Relaxed structures: amorphous Si60H27N13 at 1.966 g/cm³

A learned potential made each cell by melting and quenching, and DFT then relaxed it at 0 K.

A cell of the glass, at a fixed density (H34N16Si75), relaxed in r2SCAN+rVV10:
125
Lattice="12.5936 0 0 0 12.5936 0 0 0 12.5936" pbc="T T T"
Si 5.635 9.092 0.108
Si 1.831 6.373 0.188
Si 5.896 6.765 0.231
H 3.187 1.882 0.284
Si 6.006 1.978 0.298
H 9.215 7.653 0.355
Si 8.997 10.266 0.442
Si 1.985 2.706 0.529
Si 2.125 8.62 0.496
Si 3.952 5.49 0.682
Si 10.355 6.719 0.682
N 1.134 11.798 0.729
Si 0.414 10.201 1.013
Si 9.269 4.654 1.177
Si 2.713 11.818 1.508
Si 8.539 12.587 1.572
Si 7.15 5.459 1.734
Si 6.195 0.182 1.834
H 12.432 4.67 1.818
Si 5.445 10.461 1.958
Si 5.732 3.614 2.083
Si 0.622 5.91 2.128
N 4.174 4.484 2.181
Si 3.279 9.669 2.22
N 1.881 2.914 2.268
H 0.073 0.966 2.529
Si 11.494 7.366 2.658
Si 8.827 10.363 2.662
N 2.602 0.248 2.946
Si 1.352 1.495 3.047
H 11.444 3.271 3.109
Si 9.965 3.479 3.092
Si 2.76 4.176 3.098
Si 12.372 9.53 3.215
N 1.753 5.577 3.401
Si 6.876 9.391 3.39
Si 8.982 1.368 3.506
Si 7.431 7.027 3.506
Si 6.541 1.796 3.611
Si 9.724 6.764 4.156
Si 10.487 10.373 4.256
Si 3.32 9.506 4.504
Si 2.985 12.396 4.611
N 1.084 1.76 4.754
N 2.846 3.905 4.834
Si 8.953 4.619 4.842
N 4.094 11.09 4.848
Si 10.481 0.02 5.012
Si 1.724 5.268 5.106
N 6.718 9.886 5.091
Si 1.152 9.972 5.173
N 1.396 11.749 5.252
Si 0.22 0.406 5.363
N 3.638 1.209 5.414
Si 5.332 1.69 5.619
Si 2.444 2.446 5.624
H 0.399 4.755 5.581
Si 6.345 6.901 5.625
Si 9.85 8.528 5.67
H 11.507 2.742 5.801
Si 5.494 10.853 5.802
Si 4.294 8.014 6.008
Si 7.606 8.809 6.224
H 5.287 3.013 6.305
Si 10.4 3.589 6.341
H 6.41 5.683 6.473
Si 2.344 6.93 6.734
H 0.245 0.753 7.013
Si 6.155 0.078 7.08
Si 0.722 8.697 7.194
N 2.034 2.653 7.266
H 9.645 2.677 7.266
H 10.856 10.672 7.299
Si 10.27 12.05 7.299
H 1.331 3.328 7.543
Si 11.149 7.66 7.458
Si 11.089 5.299 7.727
H 2.758 2.587 7.972
Si 4.82 9.412 7.966
Si 8.087 11.903 8.125
H 3.855 10.545 8.152
Si 7.189 9.722 8.282
Si 12.032 0.59 8.407
H 12.302 4.993 8.559
H 11.763 2.03 8.711
H 9.934 5.199 8.678
H 6.898 5.124 8.847
Si 2.832 6.249 8.93
H 3.56 4.947 8.997
Si 5.264 0.473 9.215
H 5.663 1.93 9.22
Si 0.925 9.821 9.347
H 8.122 12.591 9.443
H 1.553 6.115 9.665
Si 10.264 7.756 9.7
N 6.6 5.236 9.807
Si 4.284 7.935 9.757
Si 1.006 12.138 9.83
Si 7.979 8.374 9.99
Si 3.096 0.514 10.098
H 6.11 4.415 10.139
H 11.421 3.895 10.302
Si 11.506 9.606 10.277
H 2.843 1.951 10.441
Si 6.287 6.782 10.488
H 8.588 3.239 10.842
H 0.049 6.31 10.913
H 8.99 0.455 11.088
N 10.992 4.297 11.134
Si 11.21 6.049 11.193
Si 6.189 12.241 11.261
Si 3.616 9.461 11.491
Si 7.299 10.112 11.467
H 5.09 2.263 11.752
Si 9.683 3.359 11.848
Si 3.933 11.796 11.9
Si 0.365 0.198 12.124
H 12.519 2.489 12.107
H 4.191 4.484 12.18
N 11.267 12.481 12.218
Si 9.82 0.874 12.252
Si 11.113 10.712 12.281
N 0.646 1.853 12.446
H 1.969 4.01 12.439
H 7.417 2.305 12.51

A cell of the glass, at a fixed density (H32N16Si72), relaxed in r2SCAN+rVV10:
120
Lattice="12.4386 0 0 0 12.4386 0 0 0 12.4386" pbc="T T T"
N 9.276 1.23 0.189
Si 9.778 6.809 0.186
Si 7.564 1.057 0.362
H 9.589 9.886 0.363
H 8.826 5.753 0.65
H 12.348 8.54 0.609
Si 4.423 4.272 0.771
Si 6.832 8.615 0.779
H 0.071 11.647 0.832
H 1.452 1.345 0.932
H 11.846 4.605 0.962
H 11.505 2.151 1.111
Si 9.122 8.808 1.298
H 6.559 7.118 1.437
Si 4.687 9.459 1.446
Si 10.259 1.507 1.583
H 7.279 1.074 1.814
H 7.602 4.273 1.776
H 1.776 9.456 1.821
Si 0.447 8.803 1.967
Si 4.453 1.183 2.076
Si 2.083 1.745 2.223
Si 1.912 6.39 2.181
Si 6.235 4.489 2.327
Si 12.11 11.59 2.269
N 10.637 0.043 2.414
Si 2.579 4.087 2.367
H 9.517 2.379 2.523
N 11.84 9.936 2.731
Si 4.773 11.379 2.827
N 0.568 7.325 2.877
Si 3.859 7.586 2.888
H 7.81 10.982 2.853
Si 5.989 6.7 3.031
Si 10.309 9.355 3.242
H 10.185 12.401 3.324
Si 5.467 2.671 3.638
Si 1.153 0.144 3.749
Si 6.773 10.788 3.914
H 11.603 5.529 4.149
H 9.655 10.363 4.117
Si 11.995 6.956 4.232
N 10.578 7.931 4.169
Si 3.547 3.662 4.449
Si 7.036 8.356 4.422
Si 3.187 11.668 4.518
H 1.592 5.186 4.691
H 10.737 2.665 5.121
H 4.083 4.89 5.076
H 8.969 6.106 5.141
Si 9.138 7.576 5.089
Si 3.703 7.906 5.29
Si 7.307 12.327 5.634
N 2.736 2.637 5.66
H 7.965 4.164 5.723
Si 12.223 12.332 5.715
Si 5.926 1.838 5.753
N 0.393 7.159 5.751
Si 3.671 1.095 5.904
Si 9.718 0.03 6.049
Si 1.556 5.888 6
Si 3.146 10.001 6.163
N 3.106 6.566 6.314
Si 5.775 7.91 6.383
Si 10.292 2.267 6.501
Si 0.913 10.483 6.762
Si 8.771 3.988 6.96
Si 1.704 3.042 7.069
N 1.101 4.685 7.149
Si 0.164 8.295 7.066
Si 9.414 8.591 7.141
H 9.447 5.261 7.292
Si 12.302 1.56 7.444
Si 4.475 6.074 7.389
Si 5.096 9.779 7.692
Si 9.124 10.864 7.658
Si 5.309 3.178 7.836
H 11.29 5.778 7.765
N 11.006 8.279 7.764
Si 6.824 11.41 7.783
H 7.846 3.689 8.071
H 8.411 7.983 8.072
Si 3.457 0.409 8.17
Si 0.111 5.397 8.443
Si 3.185 2.627 8.745
Si 1.664 11.433 8.795
Si 5.632 0.497 9.122
H 8.854 1.597 9.067
N 6.146 2.219 9.119
Si 1.096 7.445 9.068
Si 12.114 0.092 9.306
Si 3.531 6.811 9.538
Si 11.193 8.482 9.516
Si 10.523 10.796 9.54
H 8.836 6.269 9.633
H 2.08 10.297 9.657
Si 4.866 8.829 9.907
H 10.224 4.046 9.972
N 8.744 1.745 10.07
H 7.48 4.124 10.289
Si 11.646 4.333 10.323
Si 0.3 2.326 10.434
Si 7.274 2.659 10.368
Si 9.185 7.457 10.466
N 11.562 1.017 10.744
N 9.495 11.548 10.785
Si 7.141 8.741 10.85
Si 2.701 2.829 11.011
Si 9.847 0.842 11.056
Si 7.921 10.948 11.115
Si 3.198 5.214 11.352
Si 5.324 12.239 11.36
Si 4.108 10.226 11.695
H 2.654 10.545 11.67
H 1.667 7.874 11.767
N 6.655 2.26 11.951
N 6.993 12.008 12.062
Si 4.87 2.026 12.311
Si 11.798 5.613 12.294
Si 1.532 6.501 12.334

A cell of the glass, at a fixed density (H34N16Si75), relaxed in r2SCAN+rVV10:
125
Lattice="12.5936 0 0 0 12.5936 0 0 0 12.5936" pbc="T T T"
Si 1.867 2.381 0.094
Si 9.708 2.621 0.235
Si 7.535 12.54 0.299
Si 0.905 12.223 0.382
Si 7.902 4.17 0.55
N 2.134 10.979 0.456
N 0.429 3.185 0.682
Si 4.697 8.716 0.751
N 6.905 11.056 0.942
Si 9.736 0.355 1.024
H 6.867 1.117 0.958
H 3.455 4.665 1.014
H 3.758 7.602 1.039
H 2.823 2.118 1.185
Si 11.105 7.701 1.234
Si 6.846 7.814 1.214
Si 10.502 9.932 1.543
Si 8.047 9.806 1.552
H 0.831 0.18 1.766
H 4.153 0.366 1.936
H 0.99 8.736 1.865
N 4.421 10.007 1.922
H 0.453 5.467 2.028
Si 2.715 10.394 2.007
Si 0.403 3.989 2.228
Si 5.699 11.147 2.222
N 1.853 8.974 2.335
N 4.963 0.074 2.472
H 5.546 0.872 2.688
Si 7.591 4.692 2.814
H 1.666 3.616 2.917
H 2.16 8.253 2.973
H 2.529 11.495 2.962
H 2.295 1.261 3.238
N 10.69 10.477 3.233
H 4.925 6.424 3.293
Si 6.401 6.667 3.278
H 6.989 3.472 3.407
Si 9.617 11.912 3.421
H 10.667 2.173 3.521
Si 10.772 7.064 3.514
Si 7.552 10.716 3.655
Si 11.262 3.518 3.796
H 12.153 6.624 3.907
Si 9.523 5.105 4.083
H 4.108 2.455 4.292
Si 2.972 1.534 4.533
Si 10.561 9.252 4.526
H 1.418 7.974 4.797
H 6.47 2.567 4.987
H 4.39 12.256 4.991
H 1.924 10.501 5.149
H 3.893 8.948 5.219
N 3.519 0.063 5.319
Si 8.347 9.434 5.409
Si 3.045 5.42 5.498
Si 6.848 7.665 5.46
H 5.549 10.544 5.905
Si 9.981 12.482 5.857
Si 12.186 3.471 5.969
Si 5.114 9.125 6.043
Si 2.304 11.663 5.983
N 0.967 0.173 6.134
Si 1.403 1.907 6.228
Si 6.529 3.453 6.185
Si 0.968 7.685 6.185
Si 8.612 4.729 6.296
Si 12.072 9.603 6.497
Si 0.913 5.306 6.56
Si 12.137 12.041 6.778
Si 4.362 4.035 6.941
Si 8.84 10.828 7.222
N 2.255 8.071 7.327
Si 9.224 1.471 7.403
Si 10.344 3.515 7.44
Si 7.716 6.583 7.419
H 6.114 0.645 7.523
H 4.853 8.908 7.483
N 2.618 10.921 7.545
Si 3.176 6.572 7.571
Si 6.95 1.859 7.766
Si 3.034 2.351 7.959
Si 1.778 9.516 8.059
H 3.699 1.047 8.282
Si 10.571 9.602 8.259
H 2.839 11.587 8.287
Si 4.962 5.557 8.631
N 6.625 6.193 8.746
Si 9.308 7.761 8.712
Si 1.504 5.384 8.871
Si 12.033 12.55 9.144
Si 9.809 0.476 9.426
H 4.241 8.257 9.478
H 5.099 10.483 9.548
Si 8.181 11.345 9.466
Si 1.921 3.261 9.825
Si 10.668 4.087 9.762
Si 6.964 2.292 10.061
Si 10.641 6.414 10.06
Si 0.35 6.923 10.229
Si 0.992 9.2 10.271
Si 5.046 9.21 10.297
Si 11.636 10.552 10.266
Si 6.639 6.769 10.423
Si 8.266 9.101 10.373
N 6.608 8.527 10.5
Si 0.346 1.605 10.589
Si 9.212 2.416 10.573
H 2.988 11.393 10.609
Si 6.719 0.085 10.709
Si 4.841 5.416 10.94
H 5.282 12.293 10.856
N 2.522 3.461 11.488
Si 2.715 10.287 11.575
Si 6.008 3.555 11.781
N 4.207 9.414 11.799
N 1.366 0.918 11.891
Si 9.714 7.697 11.911
Si 11.788 3.286 11.973
Si 3.012 4.974 12.217
Si 11.949 6.177 12.216
H 1.93 5.984 12.342
Si 7.955 6.329 12.285
H 5.065 2.666 12.522
Si 11.293 11.458 12.52

A cell of the glass, at a fixed density (H34N16Si75), relaxed in r2SCAN+rVV10:
125
Lattice="12.5936 0 0 0 12.5936 0 0 0 12.5936" pbc="T T T"
Si 2.697 10.579 0.089
Si 10.151 1.118 0.233
H 5.289 4.616 0.242
Si 4.005 3.877 0.429
Si 11.9 8.769 0.364
H 5.252 11.195 0.729
Si 1.8 1.182 0.847
Si 4.276 1.554 0.821
Si 0.691 11.612 0.847
Si 8.297 8.313 0.929
Si 8.35 10.666 0.853
Si 10.568 5.339 1.092
Si 8.327 2.367 1.153
H 3.428 10.005 1.247
Si 0.806 3.256 1.485
Si 8.535 4.487 1.983
Si 6.302 1.502 2.197
Si 2.599 4.591 2.217
Si 2.212 6.988 2.163
H 8.054 7.796 2.307
Si 12.086 9.899 2.474
Si 10.253 0.709 2.591
N 11.552 5.523 2.563
Si 8.32 11.912 2.853
H 5.981 2.675 3.063
Si 11.937 3.912 3.167
H 4.387 9.154 3.208
N 6.823 0.204 3.271
Si 9.785 2.906 3.337
H 10.185 7.529 3.332
H 5.245 6.935 3.479
Si 3.995 7.742 3.511
Si 0.698 8.223 3.586
H 1.532 1.787 3.712
Si 11.422 6.799 3.729
H 3.453 11.287 3.726
Si 11.968 12.149 3.873
N 8.7 10.696 4.056
H 4.867 4.665 4.31
H 8.08 6.825 4.341
Si 10.328 10.108 4.255
Si 3.514 4.033 4.383
H 5.492 10.4 4.353
Si 1.212 0.701 4.674
H 7.199 2.918 4.842
Si 6.118 12.58 4.876
H 10.228 8.849 5.037
Si 3.195 12.037 4.993
N 4.513 0.636 5.139
N 3.299 7.591 5.111
N 6.05 10.875 5.062
H 6.767 5.002 5.171
N 11.291 11.217 5.186
H 7.537 8.727 5.33
Si 7.594 10.183 5.305
Si 12.498 3.837 5.441
H 2.769 4.892 5.355
Si 10.14 3.347 5.642
Si 7.613 6.147 5.574
Si 1.849 8.439 5.646
H 3.896 7.137 5.798
Si 4.015 2.177 5.861
Si 11.58 5.975 5.932
N 7.18 0.662 6.095
Si 6.959 2.383 6.193
H 6.771 7.06 6.381
N 5.382 2.842 6.738
Si 9.469 5.326 6.72
Si 2.717 10.407 6.688
Si 0.309 1.305 6.788
N 8.152 10.783 6.814
Si 11.153 11.498 6.925
H 5.363 8.582 7.014
N 9.956 0.172 7.126
Si 10.665 1.775 7.249
H 7.938 2.911 7.167
H 5.286 5.495 7.185
Si 0.381 7.32 7.243
Si 8.248 12.456 7.204
N 0.043 12.198 7.446
H 8.736 8.317 7.465
Si 2.352 2.125 7.626
N 10.676 10.021 7.776
Si 5.204 4.177 7.885
Si 4.398 9.292 7.893
Si 8.966 9.721 7.871
Si 1.322 11.397 8.308
Si 11.563 8.704 8.643
H 5.182 10.235 8.744
Si 2.973 4.129 8.753
N 7.831 0.217 8.87
Si 1.705 6.184 8.882
H 6.879 7.701 8.981
Si 9.254 4.981 9.062
Si 2.483 0.552 9.377
Si 10.227 2.766 9.388
Si 7.049 3.97 9.395
Si 3.43 7.759 9.433
N 8.22 9.958 9.414
Si 8.074 1.8 9.669
H 3.854 0.159 9.823
Si 0.467 9.95 9.944
H 4.534 6.944 10.026
Si 7.751 8.359 10.009
Si 9.85 7.186 10.05
Si 7.932 11.542 10.084
H 5.65 11.997 10.475
H 6.545 4.329 10.761
N 6.454 11.615 10.965
H 7.786 1.508 11.106
Si 2.594 3.85 11.095
Si 2.277 8.961 11.077
Si 1.39 1.728 11.153
Si 1.016 5.618 11.153
Si 11.608 2.265 11.262
Si 11.824 10.801 11.734
Si 9.625 11.694 11.784
H 5.479 7.291 12.014
Si 6.509 8.368 12.037
H 4.64 1.002 12.074
H 3.443 11.736 12.126
Si 12.108 4.247 12.322
Si 6.281 10.674 12.399
Si 10.143 7.319 12.482
Si 1.314 7.486 12.59

A cell of the glass, at a fixed density (H32N16Si72), relaxed in r2SCAN+rVV10:
120
Lattice="12.4386 0 0 0 12.4386 0 0 0 12.4386" pbc="T T T"
H 2.677 2.338 0.288
H 3.075 0.103 0.445
Si 4.425 6.18 0.448
Si 3.235 9.515 0.488
H 0.836 11.708 0.514
Si 0.604 7.757 0.567
H 0.579 9.253 0.579
Si 5.585 9.883 0.601
Si 6.801 0.984 0.876
N 9.692 2.985 0.881
Si 11.383 3.432 0.926
Si 2.196 11.537 1.105
H 5.505 0.407 1.309
Si 6.816 3.216 1.524
H 12.136 2.306 1.551
Si 2.761 7.461 1.559
Si 2.887 2.783 1.693
Si 9.011 8.34 1.681
Si 4.739 4.271 1.847
Si 9.643 10.713 1.788
H 1.747 3.698 2.009
Si 11.222 7.507 2.038
Si 8.414 0.22 2.461
Si 8.998 3.06 2.502
Si 11.202 5.181 2.531
H 4.79 11.69 2.679
N 2.15 11.889 2.832
Si 5.485 10.403 2.927
N 9.697 4.492 3.206
Si 2.877 0.999 3.326
N 9.315 1.559 3.365
H 4.322 0.824 3.674
Si 7.971 7.453 3.681
Si 12.278 9.024 3.702
Si 2.542 6.766 3.774
Si 4.339 5.316 3.911
Si 1.82 10.469 3.852
Si 10.412 10.552 4.015
Si 7.443 11.22 3.961
Si 0.497 5.39 4.093
Si 3.928 9.046 4.146
Si 8.763 5.313 4.418
Si 5.668 7.202 4.389
H 7.602 4.402 4.656
N 10.856 12.156 4.843
Si 10.028 1.323 4.97
Si 9.143 8.796 5.205
Si 2.232 2.111 5.305
Si 0.027 7.334 5.373
N 1.278 11.202 5.385
Si 0.274 3.419 5.469
N 10.974 2.734 5.675
Si 3.549 4.044 5.761
N 9.672 5.415 5.912
Si 12.109 11.664 5.939
Si 7.653 12.126 6.069
N 8.691 1.156 6.178
Si 10.333 7.023 6.353
Si 4.2 9.791 6.363
H 6.57 3.496 6.69
Si 10.271 4.003 6.74
Si 5.733 6.635 6.703
H 11.608 10.454 6.66
Si 2.428 11.247 6.676
H 12.335 0.314 6.928
Si 8.254 10.096 6.874
Si 1.623 4.728 7.046
Si 5.404 4.3 7.196
Si 1.541 7.126 7.167
Si 2.832 1.004 7.302
Si 6.041 10.861 7.289
H 4.313 1.121 7.477
H 11.381 4.523 7.57
Si 3.833 7.795 7.557
Si 8.435 1.859 7.704
H 1.419 10.695 7.903
N 9.189 3.352 7.966
Si 7.028 7.391 8.549
Si 10.507 7.463 8.674
Si 8.772 9.024 8.815
N 7.626 1.08 8.853
H 11.646 11.132 8.935
Si 0.352 8.013 9.003
H 7.582 6.1 9.075
Si 0.441 10.336 9.13
H 0.383 1.368 9.27
Si 1.831 1.72 9.288
Si 2.02 4.052 9.265
Si 5.357 10.503 9.519
Si 5.153 4.032 9.551
H 3.972 11.106 9.598
Si 9.416 3.816 9.692
Si 5.092 8.026 9.777
N 3.544 4.647 9.893
H 10.793 3.311 9.977
H 0.95 4.645 10.129
H 6.051 5.016 10.217
H 1.266 11.001 10.166
Si 7.125 1.738 10.323
N 5.542 2.499 10.251
H 2.478 1.029 10.444
H 4.772 1.846 10.37
Si 9.713 6.128 10.462
H 2.908 9.68 10.567
N 8.25 3.043 10.738
Si 3.56 6.198 10.705
Si 1.663 7.63 10.923
Si 8.612 9.912 10.954
H 10.925 5.914 11.327
N 2.676 9.036 11.318
Si 6.682 11.227 11.343
N 6.982 0.522 11.607
H 11.706 10.16 11.568
H 10.644 12.33 11.616
Si 8.395 7.728 11.876
H 11.964 3.72 12.034
Si 10.474 10.897 11.994
Si 6.054 7.767 12.127
H 8.668 5.128 12.209
Si 8.394 3.669 12.355

A cell of the glass, at a fixed density (H34N16Si75), relaxed in r2SCAN+rVV10:
125
Lattice="12.5936 0 0 0 12.5936 0 0 0 12.5936" pbc="T T T"
Si 10.169 11.839 0.022
Si 5.315 8.615 0.127
Si 6.095 6.211 0.31
Si 2.815 2.968 0.83
N 8.936 3.238 0.788
Si 10.705 9.702 0.809
H 6.437 2.44 0.866
H 7.513 10.603 1.019
Si 0.71 2.009 1.072
Si 1.885 8.998 1.089
Si 10.804 6.157 1.403
Si 2.23 6.646 1.418
H 8.092 7.483 1.35
Si 11.84 3.71 2.014
Si 9.488 0.342 2.126
Si 5.15 12.584 2.161
Si 9.568 2.698 2.328
Si 5.923 5.486 2.576
Si 0.28 5.797 2.551
Si 5.313 8.6 2.563
Si 0.779 0.118 2.663
Si 4.103 2.089 2.668
Si 7.565 7.741 2.729
Si 1.772 10.433 2.931
Si 3.955 6.663 2.997
Si 11.002 9.838 3.148
Si 7.361 12.357 3.197
N 7.223 6.225 3.522
Si 11.215 12.162 3.526
Si 5.716 3.462 3.675
Si 3.761 11.448 3.732
Si 9.027 8.989 4.048
Si 2.569 0.901 4.064
Si 8.051 3.07 4.226
Si 0.291 9.203 4.471
Si 5.19 9.835 4.611
Si 0.618 6.816 4.669
Si 7.506 10.573 4.802
H 11.91 4.083 5.058
Si 2.927 6.451 5.126
Si 7.543 1.033 5.23
Si 7.497 5.86 5.185
H 9.524 8.14 5.157
N 8.424 4.406 5.292
H 2.127 1.478 5.367
H 6.159 1.119 5.805
Si 4.954 4.363 5.785
H 8.214 6.93 5.899
Si 11.044 12.194 5.875
N 3.295 4.924 6.028
Si 12.188 5.179 6.038
N 6.025 5.705 6.078
Si 4.062 8.323 6.091
Si 8.694 11.898 6.434
H 9.953 2.843 6.649
Si 12.296 10.272 6.562
Si 9.4 4.219 6.713
H 4.146 11.308 6.661
H 5.158 3.294 6.799
N 10.668 5.379 6.814
H 3.081 2.215 6.864
H 3.179 9.063 7.048
N 0.737 4.69 7.226
Si 5.5 6.902 7.243
H 12.199 2.382 7.335
H 9.841 8.273 7.29
Si 2.408 4.328 7.448
H 10.53 6.151 7.459
Si 12.077 0.927 7.577
N 2.691 2.646 7.702
H 8.569 4.386 7.935
H 0.212 4.315 8.02
H 7.535 9.218 7.996
Si 10.671 9.314 7.957
Si 3.555 11.286 8.027
N 1.052 0.334 8.116
H 4.62 6.21 8.196
H 1.145 7.228 8.187
Si 1.241 11.154 8.225
Si 6.882 8.072 8.689
Si 9.27 11.103 8.67
N 3.737 0.273 8.77
Si 2.34 1.331 8.777
H 4.27 10.263 8.827
H 7.174 1.359 8.945
H 6.274 4.27 8.917
N 2.745 5.13 8.947
H 11.322 8.656 9.132
H 9.559 6.515 9.247
Si 10.69 0.234 9.32
Si 1.67 6.46 9.348
N 6.303 1.64 9.38
H 10.872 3.552 9.506
H 5.832 8.661 9.577
H 5.904 11.713 9.619
Si 5.172 0.399 9.742
H 9.753 1.282 9.849
Si 6.108 3.238 9.963
Si 8.404 6.966 10.082
H 2.481 7.453 10.138
H 4.854 5.831 10.299
N 2.029 1.834 10.447
Si 3.738 4.851 10.351
N 4.45 3.269 10.496
Si 1.092 10.558 10.667
Si 11.512 3.631 10.859
Si 0.315 5.486 10.971
Si 8.809 10.619 10.993
N 7.261 3.648 11.201
Si 12.056 12.323 11.173
Si 0.45 1.822 11.307
N 4.596 0.648 11.382
Si 3.534 2.057 11.391
Si 7.848 5.288 11.563
Si 9.654 8.418 11.551
H 7.871 1.196 11.999
Si 11.613 7.112 11.962
Si 3.308 10.052 12.129
Si 2.323 5.09 12.269
Si 0.063 9.123 12.272
Si 6.8 10.437 12.293
Si 7.593 2.559 12.522
H 4.935 5.365 12.468
Si 4.865 11.903 12.495
Si 9.897 4.453 12.559
